Relaxed crystal structures

V4Si3O16 (I-43d), relaxed in r2SCAN+U:
{"group": "I-43d", "cell": {"a": 12.03}, "sites": [["V", "16c", 0.1939, 0.1939, 0.1939], ["Si", "12a", 0.375, 0, 0.25], ["O", "16c", 0.1184, 0.1184, 0.1184], ["O", "48e", 0.1115, 0.2532, 0.2997]]}

V17SiO45 (Cm), relaxed in r2SCAN+U:
{"group": "Cm", "cell": {"a": 15.465, "b": 10.689, "c": 10.048, "beta": 110.21}, "sites": [["Si", "2a", 0.2855, 0, 0.4192], ["V", "4b", 0.2949, 0.3305, 0.415], ["V", "2a", 0.7123, 0, 0.5835], ["V", "4b", 0.2098, 0.168, 0.5853], ["V", "2a", 0.3347, 0, 0.1217], ["V", "4b", 0.3402, 0.333, 0.1103], ["V", "2a", 0.66, 0, 0.8878], ["V", "4b", 0.6596, 0.334, 0.8905], ["V", "2a", 0.1158, 0, 0.1194], ["V", "4b", 0.1169, 0.3338, 0.1174], ["V", "2a", 0.8832, 0, 0.8853], ["V", "4b", 0.8834, 0.336, 0.8882], ["O", "2a", -0.0006, 0, -0.0009], ["O", "4b", 0, 0.3348, 0.0033], ["O", "2a", 0.8173, 0, 0.0544], ["O", "4b", 0.8157, 0.3337, 0.0589], ["O", "2a", 0.1831, 0, 0.95], ["O", "4b", 0.1818, 0.3326, 0.9425], ["O", "2a", 0.6366, 0, 0.0749], ["O", "4b", 0.6347, 0.333, 0.0768], ["O", "2a", 0.3634, 0, 0.9323], ["O", "4b", 0.3634, 0.3319, 0.9248], ["O", "2a", 0.435, 0, 0.2299], ["O", "4b", 0.4404, 0.3329, 0.2194], ["O", "2a", 0.5601, 0, 0.7784], ["O", "4b", 0.5596, 0.336, 0.7808], ["O", "2a", 0.2629, 0, 0.2368], ["O", "4b", 0.2669, 0.3341, 0.2232], ["O", "2a", 0.7335, 0, 0.7749], ["O", "4b", 0.7323, 0.3378, 0.7757], ["O", "2a", 0.1063, 0, 0.2705], ["O", "4b", 0.1132, 0.3341, 0.2722], ["O", "2a", 0.8874, 0, 0.7304], ["O", "4b", 0.8878, 0.3384, 0.7336], ["O", "2a", 0.2378, 0, 0.5565], ["O", "4b", 0.2469, 0.3314, 0.573], ["O", "2a", 0.7615, 0, 0.4267], ["O", "4b", 0.2631, 0.1598, 0.4253], ["O", "2a", 0.3985, 0, 0.4945], ["O", "4b", 0.4016, 0.3319, 0.4775], ["O", "2a", 0.6057, 0, 0.516], ["O", "4b", 0.6032, 0.327, 0.5187]]}

V9SiO25 (P-1), relaxed in r2SCAN+U:
{"group": "P-1", "cell": {"a": 11.425, "b": 17.631, "c": 5.598, "alpha": 50.97, "beta": 89.89, "gamma": 89.99}, "sites": [["V", "2i", 0.1019, 0.0746, -0.1054], ["Si", "2i", 0.0891, 0.2722, -0.113], ["V", "2i", 0.1016, 0.4646, -0.0946], ["V", "2i", 0.1024, 0.6717, -0.1079], ["V", "2i", 0.1024, 0.8717, -0.106], ["V", "2i", 0.3964, 0.072, -0.1136], ["V", "2i", 0.3872, 0.275, -0.125], ["V", "2i", 0.3969, 0.471, -0.104], ["V", "2i", 0.4017, 0.6735, -0.1089], ["V", "2i", 0.4021, 0.8701, -0.1063], ["O", "2i", 0.1088, 0.1465, -0.4659], ["O", "2i", 0.0899, 0.3488, -0.496], ["O", "2i", 0.1085, 0.5365, -0.4558], ["O", "2i", 0.105, 0.749, -0.4696], ["O", "2i", 0.1031, 0.9399, -0.4677], ["O", "2i", 0.3876, 0.1431, -0.4751], ["O", "2i", 0.3996, 0.348, -0.4852], ["O", "2i", 0.3905, 0.5433, -0.4653], ["O", "2i", 0.3991, 0.7466, -0.4708], ["O", "2i", 0.4002, 0.942, -0.468], ["O", "2i", -0.0664, 0.0487, 0.0111], ["O", "2i", -0.0625, 0.255, -0.0273], ["O", "2i", -0.0669, 0.4456, 0.0141], ["O", "2i", -0.0721, 0.6557, 0.0023], ["O", "2i", -0.073, 0.8446, 0.0023], ["O", "2i", 0.5669, 0.0508, 0.0002], ["O", "2i", 0.5631, 0.2509, -0.0058], ["O", "2i", 0.5672, 0.4482, 0.0014], ["O", "2i", 0.5751, 0.6504, 0.0021], ["O", "2i", 0.5753, 0.848, 0.0101], ["O", "2i", 0.249, 0.0439, 0.0137], ["O", "2i", 0.2354, 0.2622, -0.0622], ["O", "2i", 0.249, 0.4484, 0.0228], ["O", "2i", 0.2511, 0.6535, -0.0005], ["O", "2i", 0.2512, 0.8475, -0.0004]]}

V7SiO20 (P-1), relaxed in r2SCAN+U:
{"group": "P-1", "cell": {"a": 7.935, "b": 12.816, "c": 7.587, "alpha": 90.72, "beta": 90.48, "gamma": 90.37}, "sites": [["Si", "2i", 0.8746, 0.1321, 0.8985], ["V", "2i", 0.8827, 0.6233, 0.8895], ["V", "2i", 0.375, 0.1247, 0.6094], ["V", "2i", 0.3859, 0.6257, 0.6154], ["V", "2i", 0.171, 0.1106, 0.2286], ["V", "2i", 0.1842, 0.6305, 0.2315], ["V", "2i", 0.6755, 0.1228, 0.2582], ["V", "2i", 0.6828, 0.6229, 0.273], ["O", "2i", 0.7126, 0.126, 0.0263], ["O", "2i", 0.7169, 0.6242, 0.0304], ["O", "2i", 0.2034, 0.1202, 0.4657], ["O", "2i", 0.2176, 0.6282, 0.4709], ["O", "2i", 0.0521, 0.1386, 0.0132], ["O", "2i", 0.0599, 0.6143, 0.0118], ["O", "2i", 0.5471, 0.1235, 0.4849], ["O", "2i", 0.5634, 0.6211, 0.494], ["O", "2i", 0.3585, 0.1124, 0.1622], ["O", "2i", 0.3704, 0.6257, 0.1623], ["O", "2i", 0.8596, 0.1252, 0.3375], ["O", "2i", 0.8709, 0.6227, 0.3413], ["O", "2i", 0.1081, 0.975, 0.2149], ["O", "2i", 0.1107, 0.258, 0.2272], ["O", "2i", 0.1347, 0.4807, 0.2474], ["O", "2i", 0.1339, 0.7677, 0.227], ["O", "2i", 0.6277, 0.9808, 0.2552], ["O", "2i", 0.6148, 0.2648, 0.2567], ["O", "2i", 0.6284, 0.482, 0.2539], ["O", "2i", 0.6313, 0.7633, 0.2653]]}

V7SiO20 (P-1), relaxed in r2SCAN+U:
{"group": "P-1", "cell": {"a": 8.377, "b": 12.833, "c": 7.68, "alpha": 88.82, "beta": 98.5, "gamma": 90.83}, "sites": [["Si", "2i", 0.1866, 0.1211, 0.2083], ["V", "2i", 0.8325, 0.1247, 0.929], ["V", "2i", 0.8476, 0.6285, 0.9116], ["V", "2i", 0.3631, 0.1216, 0.5909], ["V", "2i", 0.4072, 0.6221, 0.6068], ["V", "2i", 0.209, 0.6256, 0.2046], ["V", "2i", 0.6389, 0.1325, 0.2803], ["V", "2i", 0.6878, 0.6255, 0.3036], ["O", "2i", 0.6795, 0.138, 0.0486], ["O", "2i", 0.7262, 0.6264, 0.0698], ["O", "2i", 0.1966, 0.1126, 0.4276], ["O", "2i", 0.2419, 0.6306, 0.4433], ["O", "2i", 0.0096, 0.1178, 0.0758], ["O", "2i", 0.0435, 0.6244, 0.0096], ["O", "2i", 0.5231, 0.1299, 0.4858], ["O", "2i", 0.5706, 0.6205, 0.5028], ["O", "2i", 0.3629, 0.1261, 0.1322], ["O", "2i", 0.3777, 0.6364, 0.1388], ["O", "2i", 0.8135, 0.1428, 0.3835], ["O", "2i", 0.8639, 0.615, 0.4026], ["O", "2i", 0.2018, 0.9847, 0.1943], ["O", "2i", 0.1877, 0.2582, 0.2093], ["O", "2i", 0.1872, 0.4805, 0.2151], ["O", "2i", 0.1589, 0.7714, 0.2075], ["O", "2i", 0.617, 0.9873, 0.2751], ["O", "2i", 0.5809, 0.2737, 0.2584], ["O", "2i", 0.6115, 0.4883, 0.2697], ["O", "2i", 0.6503, 0.7676, 0.2897]]}

V2O5 (C2/m), relaxed in r2SCAN+U:
{"group": "C2/m", "cell": {"a": 11.441, "b": 3.553, "c": 4.402, "beta": 90.05}, "sites": [["V", "4i", 0.1485, 0, 0.1112], ["O", "2a", 0, 0, 0], ["O", "4i", 0.3185, 0, -0.0041], ["O", "4i", 0.1458, 0, 0.4688]]}

V7SiO20 (P-1), relaxed in r2SCAN+U:
{"group": "P-1", "cell": {"a": 7.956, "b": 6.388, "c": 15.212, "alpha": 90.44, "beta": 90.33, "gamma": 90.47}, "sites": [["Si", "2i", 0.8779, 0.2691, 0.9509], ["V", "2i", 0.8805, 0.252, 0.4439], ["V", "2i", 0.3775, 0.244, 0.3045], ["V", "2i", 0.3847, 0.2523, 0.8068], ["V", "2i", 0.1752, 0.2163, 0.1147], ["V", "2i", 0.1815, 0.2529, 0.6153], ["V", "2i", 0.6799, 0.2412, 0.1301], ["V", "2i", 0.6812, 0.2523, 0.6358], ["O", "2i", 0.7162, 0.26, 0.0142], ["O", "2i", 0.715, 0.2539, 0.5154], ["O", "2i", 0.2062, 0.2425, 0.232], ["O", "2i", 0.2177, 0.2495, 0.7354], ["O", "2i", 0.0561, 0.2629, 0.0067], ["O", "2i", 0.0582, 0.2613, 0.5048], ["O", "2i", 0.5504, 0.2333, 0.2435], ["O", "2i", 0.562, 0.2421, 0.7461], ["O", "2i", 0.3616, 0.2182, 0.0813], ["O", "2i", 0.3676, 0.2505, 0.5805], ["O", "2i", 0.8641, 0.242, 0.1687], ["O", "2i", 0.8681, 0.2573, 0.6707], ["O", "2i", 0.1161, 0.9381, 0.1106], ["O", "2i", 0.1172, 0.5141, 0.1061], ["O", "2i", 0.123, 0.9719, 0.6186], ["O", "2i", 0.1317, 0.5365, 0.6239], ["O", "2i", 0.6283, 0.9586, 0.1243], ["O", "2i", 0.6164, 0.5231, 0.1328], ["O", "2i", 0.6338, 0.9668, 0.6276], ["O", "2i", 0.6243, 0.5329, 0.6328]]}

V7SiO20 (P1), no spin, relaxed in r2SCAN+U:
{"group": "P1", "cell": {"a": 7.898, "b": 6.369, "c": 15.239, "alpha": 90.82, "beta": 90.16, "gamma": 90.93}, "sites": [["Si", "1a", 0.8635, 0.2873, 0.9418], ["Si", "1a", 0.1084, 0.7319, 0.0413], ["V", "1a", 0.8812, 0.2578, 0.4443], ["V", "1a", 0.1184, 0.7512, 0.5565], ["V", "1a", 0.3808, 0.24, 0.3048], ["V", "1a", 0.6244, 0.7647, 0.6972], ["V", "1a", 0.3847, 0.2513, 0.8077], ["V", "1a", 0.6181, 0.7405, 0.1932], ["V", "1a", 0.1641, 0.1856, 0.122], ["V", "1a", 0.822, 0.7861, 0.8899], ["V", "1a", 0.1803, 0.2634, 0.6172], ["V", "1a", 0.8193, 0.7507, 0.3852], ["V", "1a", 0.684, 0.2255, 0.1268], ["V", "1a", 0.3202, 0.7568, 0.8679], ["V", "1a", 0.6835, 0.2527, 0.6376], ["V", "1a", 0.323, 0.7401, 0.3666], ["O", "1a", 0.712, 0.2573, 0.0129], ["O", "1a", 0.2787, 0.7323, 0.9854], ["O", "1a", 0.7161, 0.2565, 0.5156], ["O", "1a", 0.2876, 0.7422, 0.4853], ["O", "1a", 0.2021, 0.2485, 0.2333], ["O", "1a", 0.7916, 0.7876, 0.7677], ["O", "1a", 0.2168, 0.2558, 0.7357], ["O", "1a", 0.7855, 0.7577, 0.2638], ["O", "1a", 0.0522, 0.314, 0.0108], ["O", "1a", 0.9323, 0.769, 0.9961], ["O", "1a", 0.0595, 0.2763, 0.5048], ["O", "1a", 0.9396, 0.7384, 0.4953], ["O", "1a", 0.5518, 0.2226, 0.2423], ["O", "1a", 0.446, 0.7695, 0.7574], ["O", "1a", 0.5635, 0.2339, 0.7475], ["O", "1a", 0.4409, 0.7453, 0.2547], ["O", "1a", 0.3466, 0.2081, 0.0822], ["O", "1a", 0.632, 0.8018, 0.9197], ["O", "1a", 0.3675, 0.2655, 0.5818], ["O", "1a", 0.6301, 0.7567, 0.418], ["O", "1a", 0.8737, 0.2133, 0.1621], ["O", "1a", 0.1347, 0.7452, 0.83], ["O", "1a", 0.8732, 0.2521, 0.6699], ["O", "1a", 0.1355, 0.7286, 0.3309], ["O", "1a", 0.124, 0.908, 0.1199], ["O", "1a", 0.8989, 0.0727, 0.8909], ["O", "1a", 0.0755, 0.4766, 0.0822], ["O", "1a", 0.8505, 0.491, 0.884], ["O", "1a", 0.1241, 0.9794, 0.6156], ["O", "1a", 0.8847, 0.0296, 0.3825], ["O", "1a", 0.1284, 0.5472, 0.6273], ["O", "1a", 0.8634, 0.4662, 0.3746], ["O", "1a", 0.62, 0.9498, 0.1215], ["O", "1a", 0.3604, 0.0434, 0.8772], ["O", "1a", 0.6265, 0.5104, 0.1362], ["O", "1a", 0.3902, 0.476, 0.8682], ["O", "1a", 0.6278, 0.9688, 0.6249], ["O", "1a", 0.3646, 0.0289, 0.3711], ["O", "1a", 0.6322, 0.5327, 0.6379], ["O", "1a", 0.3848, 0.4593, 0.3696]]}

V7SiO20 (P-1), relaxed in r2SCANh:
{"group": "P-1", "cell": {"a": 8.038, "b": 6.359, "c": 15.162, "alpha": 90.4, "beta": 90.46, "gamma": 90.68}, "sites": [["Si", "2i", 0.8801, 0.2704, 0.9538], ["V", "2i", 0.8802, 0.2514, 0.4451], ["V", "2i", 0.3761, 0.245, 0.3034], ["V", "2i", 0.386, 0.2514, 0.8055], ["V", "2i", 0.178, 0.2101, 0.113], ["V", "2i", 0.1847, 0.2534, 0.6135], ["V", "2i", 0.681, 0.2439, 0.1322], ["V", "2i", 0.6848, 0.2519, 0.6376], ["O", "2i", 0.7206, 0.2622, 0.0168], ["O", "2i", 0.7192, 0.2531, 0.5175], ["O", "2i", 0.2088, 0.2411, 0.23], ["O", "2i", 0.2228, 0.2505, 0.7332], ["O", "2i", 0.056, 0.2711, 0.0091], ["O", "2i", 0.057, 0.2598, 0.5044], ["O", "2i", 0.5475, 0.2373, 0.244], ["O", "2i", 0.5618, 0.2424, 0.7464], ["O", "2i", 0.3598, 0.2146, 0.0783], ["O", "2i", 0.3657, 0.2527, 0.577], ["O", "2i", 0.8599, 0.2463, 0.173], ["O", "2i", 0.8668, 0.2561, 0.6741], ["O", "2i", 0.1171, 0.9357, 0.109], ["O", "2i", 0.1173, 0.5139, 0.1064], ["O", "2i", 0.1261, 0.9722, 0.6174], ["O", "2i", 0.1329, 0.536, 0.6221], ["O", "2i", 0.629, 0.9614, 0.1267], ["O", "2i", 0.6161, 0.5253, 0.1335], ["O", "2i", 0.6347, 0.9669, 0.6291], ["O", "2i", 0.6283, 0.5321, 0.6338]]}

V7SiO20 (P1), relaxed in r2SCANh:
{"group": "P1", "cell": {"a": 7.97, "b": 6.335, "c": 15.201, "alpha": 90.71, "beta": 90.18, "gamma": 90.95}, "sites": [["Si", "1a", 0.8631, 0.2869, 0.9421], ["Si", "1a", 0.1067, 0.7322, 0.0397], ["V", "1a", 0.8812, 0.2574, 0.445], ["V", "1a", 0.1182, 0.752, 0.5549], ["V", "1a", 0.3802, 0.2414, 0.3033], ["V", "1a", 0.6248, 0.7634, 0.6978], ["V", "1a", 0.385, 0.2505, 0.8061], ["V", "1a", 0.6177, 0.7418, 0.194], ["V", "1a", 0.1675, 0.1866, 0.1198], ["V", "1a", 0.8189, 0.7858, 0.8908], ["V", "1a", 0.1833, 0.2632, 0.6151], ["V", "1a", 0.8164, 0.7513, 0.3862], ["V", "1a", 0.6862, 0.2285, 0.128], ["V", "1a", 0.3177, 0.7544, 0.8657], ["V", "1a", 0.6865, 0.2524, 0.6387], ["V", "1a", 0.3197, 0.7406, 0.3646], ["O", "1a", 0.7153, 0.2587, 0.0143], ["O", "1a", 0.2734, 0.7315, 0.9825], ["O", "1a", 0.72, 0.2559, 0.517], ["O", "1a", 0.2835, 0.7432, 0.4828], ["O", "1a", 0.205, 0.2491, 0.2308], ["O", "1a", 0.7884, 0.787, 0.7688], ["O", "1a", 0.221, 0.2562, 0.7332], ["O", "1a", 0.7815, 0.7572, 0.2653], ["O", "1a", 0.051, 0.3134, 0.0109], ["O", "1a", 0.9312, 0.7676, 0.9961], ["O", "1a", 0.0584, 0.2734, 0.5039], ["O", "1a", 0.9406, 0.7414, 0.4954], ["O", "1a", 0.5501, 0.2265, 0.2424], ["O", "1a", 0.4481, 0.7653, 0.7567], ["O", "1a", 0.5628, 0.2354, 0.7476], ["O", "1a", 0.4416, 0.7454, 0.2541], ["O", "1a", 0.346, 0.2076, 0.0794], ["O", "1a", 0.6329, 0.8002, 0.9217], ["O", "1a", 0.3657, 0.2668, 0.5782], ["O", "1a", 0.6317, 0.7558, 0.4204], ["O", "1a", 0.8713, 0.2173, 0.1644], ["O", "1a", 0.1374, 0.743, 0.8258], ["O", "1a", 0.8716, 0.2505, 0.6724], ["O", "1a", 0.1369, 0.7297, 0.3274], ["O", "1a", 0.1247, 0.9097, 0.1177], ["O", "1a", 0.8959, 0.0712, 0.8914], ["O", "1a", 0.0764, 0.4751, 0.0809], ["O", "1a", 0.8504, 0.4911, 0.8842], ["O", "1a", 0.1267, 0.9792, 0.6145], ["O", "1a", 0.8814, 0.0301, 0.3826], ["O", "1a", 0.1287, 0.546, 0.6247], ["O", "1a", 0.8635, 0.4679, 0.3762], ["O", "1a", 0.6215, 0.953, 0.1233], ["O", "1a", 0.3601, 0.0404, 0.8744], ["O", "1a", 0.6271, 0.5132, 0.1363], ["O", "1a", 0.3877, 0.4736, 0.8674], ["O", "1a", 0.6284, 0.9693, 0.6262], ["O", "1a", 0.3638, 0.0291, 0.3689], ["O", "1a", 0.6349, 0.5321, 0.6381], ["O", "1a", 0.3817, 0.46, 0.3682]]}

V7SiO20 (P-1), relaxed in r2SCAN+U:
{"group": "P-1", "cell": {"a": 7.941, "b": 6.425, "c": 15.051, "alpha": 90.48, "beta": 90.85, "gamma": 90.28}, "sites": [["Si", "2i", 0.8741, 0.251, 0.7014], ["V", "2i", 0.8783, 0.2556, 0.1919], ["V", "2i", 0.3806, 0.2466, 0.0556], ["V", "2i", 0.3812, 0.2576, 0.5569], ["V", "2i", 0.1702, 0.2455, 0.863], ["V", "2i", 0.1841, 0.2263, 0.3633], ["V", "2i", 0.6789, 0.2493, 0.8811], ["V", "2i", 0.6767, 0.2444, 0.3832], ["O", "2i", 0.709, 0.2552, 0.7626], ["O", "2i", 0.711, 0.2424, 0.2624], ["O", "2i", 0.209, 0.244, 0.9842], ["O", "2i", 0.2125, 0.2639, 0.4827], ["O", "2i", 0.0479, 0.2501, 0.7573], ["O", "2i", 0.0607, 0.273, 0.2576], ["O", "2i", 0.5546, 0.237, 0.9939], ["O", "2i", 0.5567, 0.2545, 0.4956], ["O", "2i", 0.356, 0.2354, 0.8282], ["O", "2i", 0.3715, 0.2348, 0.3307], ["O", "2i", 0.8663, 0.2549, 0.9178], ["O", "2i", 0.8635, 0.248, 0.4196], ["O", "2i", 0.1113, 0.958, 0.8726], ["O", "2i", 0.1353, 0.5355, 0.8743], ["O", "2i", 0.1334, 0.9527, 0.3638], ["O", "2i", 0.12, 0.5328, 0.3598], ["O", "2i", 0.6305, 0.964, 0.8756], ["O", "2i", 0.6182, 0.529, 0.8822], ["O", "2i", 0.6282, 0.9623, 0.3804], ["O", "2i", 0.6235, 0.5277, 0.3763]]}
